Relaxed structures from a DFT study of an adlayer of dmbd on Ru(10-15)

They can include metastable forms and reference structures, such as a clean host or a free molecule. Learned potentials proposed many of the starting structures, and made any amorphous part.

A slab (C30H50Ru100), relaxed in rev-vdW-DF2 with the first 50 atoms held:
180
Lattice="14.2115 0 0 -6.4626 11.9131 0 0 0 25" pbc="T T F"
Ru 7.378 0.919 6
Ru 6.086 3.301 6
Ru 4.793 5.684 6
Ru 3.501 8.067 6
Ru 2.208 10.449 6
Ru 0.273 0.148 6.134
Ru -1.02 2.53 6.134
Ru -2.312 4.913 6.134
Ru -3.605 7.296 6.134
Ru -4.897 9.678 6.134
Ru 4.793 1.058 6.803
Ru 3.501 3.441 6.803
Ru 2.208 5.824 6.803
Ru 0.916 8.206 6.803
Ru -0.377 10.589 6.803
Ru 11.899 0.287 6.937
Ru 10.607 2.67 6.937
Ru 9.314 5.053 6.937
Ru 8.022 7.435 6.937
Ru 6.729 9.818 6.937
Ru 2.208 1.198 7.607
Ru 0.916 3.581 7.607
Ru -0.377 5.963 7.607
Ru -1.669 8.346 7.607
Ru -2.962 10.729 7.607
Ru 9.314 0.427 7.741
Ru 8.022 2.81 7.741
Ru 6.729 5.192 7.741
Ru 5.437 7.575 7.741
Ru 4.144 9.957 7.741
Ru -0.377 1.338 8.411
Ru -1.669 3.72 8.411
Ru -2.962 6.103 8.411
Ru -4.254 8.485 8.411
Ru -5.547 10.868 8.411
Ru 6.729 0.567 8.544
Ru 5.437 2.949 8.544
Ru 4.144 5.332 8.544
Ru 2.852 7.714 8.544
Ru 1.559 10.097 8.544
Ru 11.25 1.477 9.214
Ru 9.957 3.86 9.214
Ru 8.665 6.242 9.214
Ru 7.372 8.625 9.214
Ru 6.08 11.008 9.214
Ru 4.144 0.706 9.348
Ru 2.852 3.089 9.348
Ru 1.559 5.471 9.348
Ru 0.267 7.854 9.348
Ru -1.026 10.237 9.348
Ru 8.671 1.628 10.017
Ru 7.375 4 10.007
Ru 6.087 6.383 10.013
Ru 4.794 8.771 10.005
Ru 3.497 11.149 10
Ru 1.567 0.866 10.143
Ru 0.276 3.241 10.11
Ru -1.016 5.637 10.138
Ru -2.313 8.015 10.122
Ru -3.603 10.382 10.133
Ru 3.492 6.519 10.743
Ru 6.084 1.77 10.751
Ru 4.797 4.146 10.783
Ru 2.192 8.9 10.793
Ru 0.897 11.287 10.787
Ru 13.173 0.997 10.918
Ru 11.892 3.354 10.938
Ru 10.588 5.75 10.928
Ru 9.304 8.116 10.964
Ru 8.008 10.494 10.951
Ru 3.462 1.899 11.64
Ru 0.89 6.643 11.641
Ru -1.702 11.402 11.63
Ru 10.57 1.105 11.71
Ru 9.29 3.491 11.7
Ru 2.173 4.272 11.66
Ru 7.971 5.87 11.716
Ru 6.713 8.259 11.703
Ru -0.395 9.019 11.658
Ru 5.403 10.644 11.707
Ru -0.381 4.405 12.307
Ru -2.968 9.173 12.328
Ru -4.301 11.544 12.343
Ru 0.838 2.003 12.394
Ru -1.733 6.774 12.394
Ru 2.838 10.764 12.437
Ru 7.999 1.228 12.482
Ru 6.676 3.62 12.48
Ru 5.399 6.025 12.477
Ru 4.109 8.399 12.463
Ru 11.277 4.581 13.111
Ru 8.725 9.402 13.144
Ru 7.351 11.741 13.096
Ru 5.338 1.399 13.247
Ru 12.533 2.212 13.189
Ru 4.175 3.813 13.221
Ru 9.941 6.938 13.211
Ru 0.318 11.01 13.249
Ru 2.861 6.169 13.303
Ru 1.58 8.623 13.311
H 4.726 8.306 14.434
H -3.981 11.462 14.433
C 0.652 1.531 14.543
H 8.22 1.48 14.535
C 9.554 5.219 14.524
C -1.943 6.131 14.507
C 4.532 7.197 14.479
H 10.145 4.217 14.585
H 8.506 4.91 14.56
H 6.4 9.368 14.558
H 11.084 0.32 14.749
C 7.711 0.492 14.747
C 12.132 0.629 14.687
C 6.013 3.09 14.738
H -0.918 6.483 14.699
H 5.497 6.699 14.708
C -4.348 10.409 14.686
H 1.676 1.855 14.786
H 7.095 3.339 14.752
H -1.901 5.028 14.784
C 7.445 9.107 14.803
H -3.38 9.884 14.816
H 0.579 0.464 14.884
H 6.314 11.633 14.861
H 7.445 8.011 14.955
H 5.444 3.948 15.146
C -0.405 2.363 15.155
H 0.791 4.149 15.172
C -2.996 6.863 15.243
C 2.412 9.138 15.234
H 3.416 9.576 15.189
C 6.361 0.607 15.297
C 5.586 1.816 15.333
C 3.386 6.78 15.28
H 1.955 11.776 15.302
C 12.497 1.854 15.374
C 9.928 6.303 15.406
C 2.266 7.716 15.401
H -1.805 8.623 15.586
C 0.109 3.599 15.843
H 1.726 9.743 15.831
H -0.084 10.422 15.864
H 3.664 1.017 15.974
H 10.475 2.258 16
H 3.763 2.783 15.97
H 0.784 6.239 16.029
C 7.899 9.827 16.029
C -5.118 10.457 15.988
H 0.232 7.929 16.082
C -2.523 7.985 16.124
H -1.658 11.198 16.067
C 4.331 1.863 16.177
H -0.675 4.284 16.186
H 4.5 5.193 16.236
C 1.094 7.269 16.243
C -0.578 11.361 16.152
C 11.504 2.47 16.326
H 7.964 6.393 16.29
H 11.612 3.558 16.434
C 3.584 5.777 16.395
H 2.744 5.076 16.498
C 8.997 6.697 16.517
H -3.343 8.61 16.495
H 0.695 3.294 16.732
H 9.005 7.772 16.733
H 6.001 10.268 16.927
H 1.895 0.364 17.026
H -1.998 7.562 17.001
C 6.956 9.78 17.198
C -4.504 11.182 17.156
H -0.344 11.551 17.218
H 4.574 1.846 17.256
H 11.632 2.023 17.329
H 1.355 7.329 17.318
H -3.434 10.938 17.259
H 9.298 6.164 17.438
H 3.696 6.306 17.361
H 6.701 8.736 17.448
H 7.336 10.271 18.104
H -4.991 10.936 18.109

A slab (C30H50Ru100), relaxed in rev-vdW-DF2 with the first 50 atoms held:
180
Lattice="14.2115 0 0 -6.4626 11.9131 0 0 0 25" pbc="T T F"
Ru 7.378 0.919 6
Ru 6.086 3.301 6
Ru 4.793 5.684 6
Ru 3.501 8.067 6
Ru 2.208 10.449 6
Ru 0.273 0.148 6.134
Ru -1.02 2.53 6.134
Ru -2.312 4.913 6.134
Ru -3.605 7.296 6.134
Ru -4.897 9.678 6.134
Ru 4.793 1.058 6.803
Ru 3.501 3.441 6.803
Ru 2.208 5.824 6.803
Ru 0.916 8.206 6.803
Ru -0.377 10.589 6.803
Ru 11.899 0.287 6.937
Ru 10.607 2.67 6.937
Ru 9.314 5.053 6.937
Ru 8.022 7.435 6.937
Ru 6.729 9.818 6.937
Ru 2.208 1.198 7.607
Ru 0.916 3.581 7.607
Ru -0.377 5.963 7.607
Ru -1.669 8.346 7.607
Ru -2.962 10.729 7.607
Ru 9.314 0.427 7.741
Ru 8.022 2.81 7.741
Ru 6.729 5.192 7.741
Ru 5.437 7.575 7.741
Ru 4.144 9.957 7.741
Ru -0.377 1.338 8.411
Ru -1.669 3.72 8.411
Ru -2.962 6.103 8.411
Ru -4.254 8.485 8.411
Ru -5.547 10.868 8.411
Ru 6.729 0.567 8.544
Ru 5.437 2.949 8.544
Ru 4.144 5.332 8.544
Ru 2.852 7.714 8.544
Ru 1.559 10.097 8.544
Ru 11.25 1.477 9.214
Ru 9.957 3.86 9.214
Ru 8.665 6.242 9.214
Ru 7.372 8.625 9.214
Ru 6.08 11.008 9.214
Ru 4.144 0.706 9.348
Ru 2.852 3.089 9.348
Ru 1.559 5.471 9.348
Ru 0.267 7.854 9.348
Ru -1.026 10.237 9.348
Ru 8.667 1.622 10.017
Ru 7.374 4.007 10.004
Ru 6.102 6.378 10.023
Ru 4.787 8.763 10.025
Ru 3.495 11.142 10
Ru 1.561 0.861 10.142
Ru 0.277 3.228 10.126
Ru -1.013 5.615 10.122
Ru -2.306 8.013 10.129
Ru -3.604 10.377 10.124
Ru 6.057 1.745 10.812
Ru 4.782 4.145 10.775
Ru 3.488 6.522 10.765
Ru 2.202 8.904 10.776
Ru 0.915 11.298 10.766
Ru 11.903 3.346 10.942
Ru 7.991 10.5 10.947
Ru 13.169 0.975 10.958
Ru 10.598 5.761 10.952
Ru 9.288 8.121 10.958
Ru 3.451 1.888 11.646
Ru 2.163 4.279 11.65
Ru 0.898 6.643 11.614
Ru -0.38 9.041 11.646
Ru -1.712 11.419 11.647
Ru 10.566 1.112 11.714
Ru 9.316 3.486 11.68
Ru 6.699 8.25 11.69
Ru 5.411 10.632 11.68
Ru 8.001 5.874 11.816
Ru 0.872 2.038 12.349
Ru -0.397 4.445 12.324
Ru -1.651 6.83 12.315
Ru -2.977 9.137 12.335
Ru -4.305 11.571 12.316
Ru 7.989 1.24 12.444
Ru 6.692 3.63 12.45
Ru 5.354 6.025 12.458
Ru 4.061 8.382 12.47
Ru 2.808 10.769 12.452
Ru 11.396 4.627 13.086
Ru 7.41 11.676 13.148
Ru 4.176 3.825 13.223
Ru 10.057 6.99 13.216
Ru 8.733 9.396 13.166
Ru 0.318 10.972 13.211
Ru 12.475 2.215 13.281
Ru 1.53 8.619 13.315
Ru 5.41 1.415 13.411
Ru 2.895 6.166 13.351
H 9.253 4.182 13.821
C 8.356 4.862 13.784
H 7.48 4.218 14.153
H 7.258 8.849 14.198
H 10.276 0.477 14.335
H 5.882 9.85 14.363
C 11.323 0.749 14.536
H 6.437 6.517 14.531
C 6.974 9.953 14.501
C 8.5 5.976 14.746
H -4.048 11.018 14.709
H 5.484 11.785 14.693
C -0.269 1.659 14.835
H 0.709 2.154 14.91
H 11.096 4.743 14.91
C 11 5.905 14.888
C 6.841 0.692 15.039
C -4.536 10.05 14.984
H -0.17 0.589 15.139
C 5.195 2.99 15.087
H 4.277 7.902 15.109
H -0.213 6.415 15.165
C 3.891 6.881 15.203
H 0.995 11.694 15.193
H 7.45 1.574 15.267
C 11.525 1.925 15.325
H 9.465 2.516 15.289
H 4.511 3.867 15.276
C 7.202 6.455 15.329
H -3.692 9.391 15.253
H 6.209 3.245 15.412
H -2.356 6.322 15.423
C 9.719 6.376 15.363
C 1.516 7.705 15.364
H -0.609 8.13 15.352
C 1.874 9.094 15.404
H -1.149 10.338 15.424
C 5.479 0.583 15.529
C 4.633 1.721 15.513
C 12.858 2.412 15.463
C 2.517 6.638 15.47
H 2.667 2.558 15.605
H 4.616 6.179 15.615
H 2.909 9.381 15.61
H 2.667 0.788 15.666
H -0.404 4.32 15.721
H 1.481 4.724 15.659
C 0.082 7.34 15.682
H 7.261 7.437 15.814
H 1.139 9.768 15.849
C 7.401 10.24 15.889
C 3.208 1.684 15.991
C 10.314 2.523 15.991
H 6.844 5.724 16.08
C -5.474 10.258 16.133
C -1.431 11.173 16.087
C 2.147 5.383 16.231
H -2.511 11.122 16.234
C -0.998 3.605 16.304
H 10.444 3.545 16.367
H 3.049 4.809 16.481
C 9.718 7.205 16.619
H 8.975 8.009 16.616
H 5.37 10.118 16.626
H -1.873 4.137 16.696
H 10.033 1.884 16.848
H -0.054 7.198 16.773
H -3.502 7.649 16.79
C 6.347 10.523 16.929
H 3.176 1.726 17.096
H -0.94 11.007 17.064
H 6.212 11.606 17.099
H -0.385 3.283 17.165
H 1.636 5.636 17.177
H 9.497 6.548 17.481
C -4.896 10.528 17.497
H -3.935 10.01 17.634
H -4.703 11.605 17.648
H 6.609 10.079 17.902
H 8.643 10.211 18.309

A slab (C30H50Ru100), relaxed in rev-vdW-DF2 with the first 50 atoms held:
180
Lattice="14.2115 0 0 -6.4626 11.9131 0 0 0 25" pbc="T T F"
Ru 7.378 0.919 6
Ru 6.086 3.301 6
Ru 4.793 5.684 6
Ru 3.501 8.067 6
Ru 2.208 10.449 6
Ru 0.273 0.148 6.134
Ru -1.02 2.53 6.134
Ru -2.312 4.913 6.134
Ru -3.605 7.296 6.134
Ru -4.897 9.678 6.134
Ru 4.793 1.058 6.803
Ru 3.501 3.441 6.803
Ru 2.208 5.824 6.803
Ru 0.916 8.206 6.803
Ru -0.377 10.589 6.803
Ru 11.899 0.287 6.937
Ru 10.607 2.67 6.937
Ru 9.314 5.053 6.937
Ru 8.022 7.435 6.937
Ru 6.729 9.818 6.937
Ru 2.208 1.198 7.607
Ru 0.916 3.581 7.607
Ru -0.377 5.963 7.607
Ru -1.669 8.346 7.607
Ru -2.962 10.729 7.607
Ru 9.314 0.427 7.741
Ru 8.022 2.81 7.741
Ru 6.729 5.192 7.741
Ru 5.437 7.575 7.741
Ru 4.144 9.957 7.741
Ru -0.377 1.338 8.411
Ru -1.669 3.72 8.411
Ru -2.962 6.103 8.411
Ru -4.254 8.485 8.411
Ru -5.547 10.868 8.411
Ru 6.729 0.567 8.544
Ru 5.437 2.949 8.544
Ru 4.144 5.332 8.544
Ru 2.852 7.714 8.544
Ru 1.559 10.097 8.544
Ru 11.25 1.477 9.214
Ru 9.957 3.86 9.214
Ru 8.665 6.242 9.214
Ru 7.372 8.625 9.214
Ru 6.08 11.008 9.214
Ru 4.144 0.706 9.348
Ru 2.852 3.089 9.348
Ru 1.559 5.471 9.348
Ru 0.267 7.854 9.348
Ru -1.026 10.237 9.348
Ru 8.668 1.627 10.019
Ru 7.379 4.002 10.019
Ru 6.078 6.377 10.009
Ru 4.799 8.763 10.026
Ru 3.499 11.151 10.01
Ru 1.554 0.858 10.13
Ru 0.259 3.239 10.118
Ru -1.021 5.623 10.129
Ru -2.312 8.007 10.133
Ru -3.605 10.383 10.124
Ru 6.077 1.753 10.765
Ru 4.776 4.144 10.775
Ru 3.487 6.528 10.76
Ru 2.197 8.906 10.79
Ru 0.91 11.289 10.768
Ru 13.17 0.988 10.938
Ru 10.587 5.747 10.943
Ru 9.297 8.132 10.939
Ru 11.9 3.352 10.951
Ru 8.015 10.489 10.953
Ru 3.45 1.894 11.611
Ru 2.168 4.248 11.621
Ru 0.891 6.639 11.634
Ru -1.69 11.412 11.622
Ru 10.562 1.122 11.711
Ru 9.287 3.497 11.735
Ru 7.994 5.86 11.697
Ru 6.699 8.255 11.713
Ru -0.4 9.048 11.659
Ru 5.409 10.631 11.697
Ru -0.414 4.452 12.326
Ru -1.701 6.775 12.326
Ru -2.98 9.203 12.349
Ru -4.27 11.568 12.309
Ru 0.862 2.015 12.409
Ru 6.677 3.642 12.45
Ru 7.987 1.252 12.451
Ru 5.359 5.988 12.465
Ru 4.12 8.407 12.456
Ru 2.811 10.795 12.454
Ru 11.288 4.625 13.138
Ru 10.032 6.976 13.138
Ru 7.422 11.735 13.123
Ru 12.524 2.192 13.214
Ru 4.168 3.813 13.242
Ru 5.429 1.421 13.265
Ru 2.863 6.126 13.286
Ru 1.627 8.599 13.292
Ru 8.673 9.355 13.255
Ru 0.304 10.969 13.289
H 6.946 7.166 14.255
H 11.014 0.068 14.415
C 12.055 0.414 14.44
C 7.941 7.584 14.452
H 6.216 11.353 14.531
C 0.529 1.386 14.576
H 8.645 6.734 14.662
C -3.846 8.836 14.67
H -2.902 9.4 14.731
H 0.618 0.282 14.84
H 1.535 1.79 14.785
H 3.946 8.92 14.924
H 11.585 4.237 14.984
H -3.619 7.776 14.966
C 4.726 2.414 15.138
H 1.258 5.155 15.071
C 2.857 8.958 15.068
H -2.569 11.655 15.14
H 8.124 2.094 15.165
C 2.343 5.21 15.177
C 5.992 0.253 15.336
C 12.35 1.496 15.35
C 5.986 1.703 15.287
C -0.565 2.065 15.306
H 7.101 3.53 15.299
C -2.73 5.342 15.297
H -1.778 5.874 15.347
C 2.199 7.7 15.29
H 0.106 8.387 15.316
C 7.993 8.758 15.288
H 5.884 9.08 15.325
H 4.807 3.48 15.425
H 9.325 4.014 15.444
C 2.986 6.462 15.41
C -4.968 9.426 15.41
C 0.748 11.4 15.363
H 8.162 0.013 15.487
H 3.795 1.952 15.485
C 7.213 2.489 15.641
H 2.796 4.296 15.567
H 2.54 9.854 15.602
H 5.017 7.207 15.662
H -1.558 10.37 15.83
C -1.716 11.458 15.802
H 0.359 6.724 15.906
C 0.798 7.729 15.877
H 0.691 10.473 15.94
H 10.3 1.757 15.951
C 6.745 9.201 15.996
H -4.258 11.395 15.997
H 0.809 3.521 16.102
H 4.804 5.507 16.084
C 4.321 6.494 16.115
H 8.379 5.326 16.166
C -0.181 3.113 16.316
C 9.297 4.721 16.282
C 10.529 5.569 16.279
H 6.771 10.249 16.317
C 11.311 1.885 16.365
H -0.893 3.947 16.384
C -4.747 10.514 16.422
H 7.366 2.491 16.738
H 11.416 2.914 16.727
H -1.619 7.354 16.752
H -1.981 11.789 16.824
H 0.842 8.117 16.914
H 6.568 8.576 16.89
H -5.681 10.842 16.895
H 11.395 1.216 17.242
H 9.18 4.165 17.227
H 4.185 6.78 17.176
H -4.086 10.127 17.218
H -0.134 2.646 17.318
C -3.563 6.619 17.293
C -2.486 7.435 17.404
H 8.561 7.063 17.677
C 9.481 6.814 18.232
H -2.449 8.21 18.171
H 9.265 5.904 18.812
H 9.684 7.629 18.939
